Relaxed surfaces of CdZr2In2S8 (Imm2)

Miller indices refer to the conventional cell with roughly a = 7.5 Å, b = 7.6 Å, c = 10.9 Å. A slab's termination, or an adsorbate's site, needn't be the most stable one. Unless it was free, the lattice is the bulk crystal's, which may come from another functional.

A (110) slab (2 Cd, 4 In, 16 S and 4 Zr atoms), relaxed in r2SCAN:
26
Lattice="7.6389 0 0 -0.1859 7.6367 0 0 0 23.2362" pbc="T T F"
S 5.229 7.519 7.266
S 1.986 0.157 7.437
S 2.16 3.785 7.612
S 5.686 3.498 7.782
Zr 3.862 1.834 7.98
In 3.416 5.949 7.992
Cd 7.282 7.626 8.773
In 1.941 3.711 10.229
Zr 5.686 3.82 10.192
S 3.94 1.864 10.367
S -0.014 1.994 10.407
S 3.808 5.521 10.423
S -0.065 5.561 10.351
S 1.708 3.759 12.829
S 5.728 7.489 12.813
S 5.78 3.723 12.885
S 1.749 7.445 12.869
In 0.039 1.763 13.007
Zr 7.475 5.653 13.044
Cd 3.708 3.965 14.463
In 5.477 0.234 15.244
Zr 1.777 7.524 15.256
S 0.158 5.66 15.454
S -0.029 1.541 15.624
S 3.594 1.804 15.799
S 3.766 6.02 15.97

A (001) slab (2 Cd, 4 In, 16 S and 4 Zr atoms), relaxed in r2SCAN with the first 12 atoms held:
26
Lattice="7.5207 0 0 0 7.57 0 0 0 23.4421" pbc="T T F"
Zr 1.972 3.785 10.261
Zr 5.548 3.785 10.261
S 3.76 2.018 10.44
S 3.76 5.552 10.44
S 0 2.042 10.475
S 0 5.528 10.475
S 1.716 3.785 12.967
S 5.805 3.785 12.967
S 1.837 0 13.224
S 5.684 0 13.224
In 0 1.831 13.191
In 0 5.739 13.191
S 2.047 0 7.335
S 5.473 0 7.335
S 2.007 3.785 7.768
S 5.514 3.785 7.768
In 3.76 1.8 7.873
In 3.76 5.77 7.873
Cd 0 0 8.814
Cd 3.76 3.785 14.564
Zr 1.868 0 15.621
Zr 5.653 0 15.621
S 0 1.717 15.94
S 0 5.853 15.94
S 3.76 1.68 16.087
S 3.76 5.89 16.087

A (121) slab (4 Cd, 8 In, 32 S and 8 Zr atoms), relaxed in r2SCAN with the first 18 atoms held:
52
Lattice="7.6389 0 0 3.5163 12.614 0 0 0 27.8965" pbc="T T F"
S 5.348 10.768 12.18
S 9.495 10.764 12.195
S 7.653 4.391 12.308
S 3.77 4.409 12.449
Zr 1.782 2.768 13.027
In 5.818 2.724 13.072
In 3.696 9.011 13.177
Cd 7.408 11.385 13.493
S 7.793 1.015 13.82
S 3.845 1.25 13.936
S 5.608 7.282 14.034
S 9.546 7.303 13.96
Zr 3.724 5.755 14.721
S 2.042 3.844 15.425
S 5.534 3.848 15.41
S 3.716 10.085 15.538
S 7.472 10.103 15.679
Zr 5.484 8.463 16.257
S 6.448 8.295 7.49
S 8.534 8.453 7.553
S 1.68 4.811 8.8
S 5.771 4.927 8.863
Zr 7.583 6.607 9.006
S 3.55 11.289 9.187
S 7.418 11.329 9.203
In 5.66 9.647 9.819
Zr 9.184 9.884 9.818
In 7.564 3.394 10.019
Cd 3.712 5.603 10.189
S 3.674 8.131 10.543
S 5.879 1.622 10.677
S 1.909 1.627 10.784
S 7.654 8.025 10.945
Zr 0.089 0.009 11.386
In 9.499 8.413 16.294
In 3.874 2.126 16.375
Cd 7.581 4.498 16.737
S 2.16 0.321 17.113
S 5.802 0.324 17.111
S 3.854 6.707 17.055
S 7.518 6.978 17.146
Zr 7.447 11.266 18.061
S 9.307 9.532 18.638
S 5.679 9.566 18.697
S 3.865 3.085 18.877
S 7.478 3.391 19.002
In 1.737 1.763 19.109
Cd 3.636 10.974 19.085
Zr 5.796 1.416 19.233
In 7.532 7.573 19.851
S 7.786 12.386 20.233
S 0.203 0.367 20.526

A (013) slab (4 Cd, 8 In, 32 S and 8 Zr atoms), relaxed in r2SCAN with the first 19 atoms held:
52
Lattice="7.5207 0 0 3.7604 12.6025 0 0 0 28.0571" pbc="T T F"
S 5.805 8.496 12.194
S 9.236 8.496 12.194
S 7.521 2.218 12.435
S 3.76 2.224 12.477
Zr 1.788 3.888 13.04
Zr 5.733 3.888 13.04
In 7.521 10.159 13.244
Cd 3.76 7.857 13.52
S 3.76 5.366 13.989
S 7.521 5.402 13.968
S 5.684 11.795 14.068
S 9.358 11.795 14.068
In 3.76 0.856 14.833
S 2.045 2.714 15.478
S 5.476 2.714 15.478
S 7.521 9.038 15.719
S 3.76 9.045 15.761
Zr 5.733 10.708 16.324
Zr 9.309 10.708 16.324
S 4.817 10.662 7.502
S 10.224 10.662 7.502
S 1.737 1.803 8.833
S 5.784 1.803 8.833
In 7.521 0.041 8.98
S 7.521 8.027 9.075
S 3.76 7.861 9.364
Zr 5.531 9.49 9.733
Zr 9.511 9.49 9.733
In 7.521 3.22 10.042
Cd 3.76 1.062 10.16
S 7.521 11.135 10.528
S 1.807 4.961 10.778
S 5.714 4.961 10.778
S 3.76 11.052 10.879
In 7.521 6.693 11.404
In 3.76 4.353 16.434
Cd 7.521 2.118 16.848
S 1.92 6.103 17.225
S 5.6 6.103 17.225
S 3.76 12.205 17.219
S 7.521 12.226 17.265
In 3.76 7.814 18.151
S 5.501 9.564 18.785
S 9.54 9.564 18.785
S 3.76 3.302 18.944
S 7.521 3.269 19.135
Zr 1.898 4.996 19.346
Zr 5.623 4.996 19.346
Cd 7.521 8.271 19.277
In 3.76 11.536 19.956
S 3.76 6.367 20.452
S 7.521 6.196 20.641
